Relaxed structures from a DFT study of gaseous LaBr3; name: lanthanum tribromide

They can include metastable forms and fragments. An ion may have rearranged or come apart. Learned potentials proposed many of the starting structures.

The neutral form of LaBr3 (3 Br and 1 La atoms, singlet), relaxed in ωB97X-D3(BJ):
4
pbc="F F F"
La -0.05 0.133 0.093
Br 0.557 1.578 -2.142
Br 1.953 -0.572 1.808
Br -2.461 -1.138 0.242

The cation of LaBr3 (3 Br and 1 La atoms, charge +1, doublet), relaxed in ωB97X-D3(BJ):
4
pbc="F F F"
La -0.691 0.653 0.602
Br 1.095 1.01 -1.507
Br 1.905 -0.323 0.89
Br -2.309 -1.341 0.015

The anion of LaBr3 (3 Br and 1 La atoms, charge -1, doublet), relaxed in ωB97X-D3(BJ):
4
pbc="F F F"
La -0.044 0.123 0.085
Br 0.556 1.642 -2.209
Br 2.02 -0.577 1.869
Br -2.532 -1.188 0.255
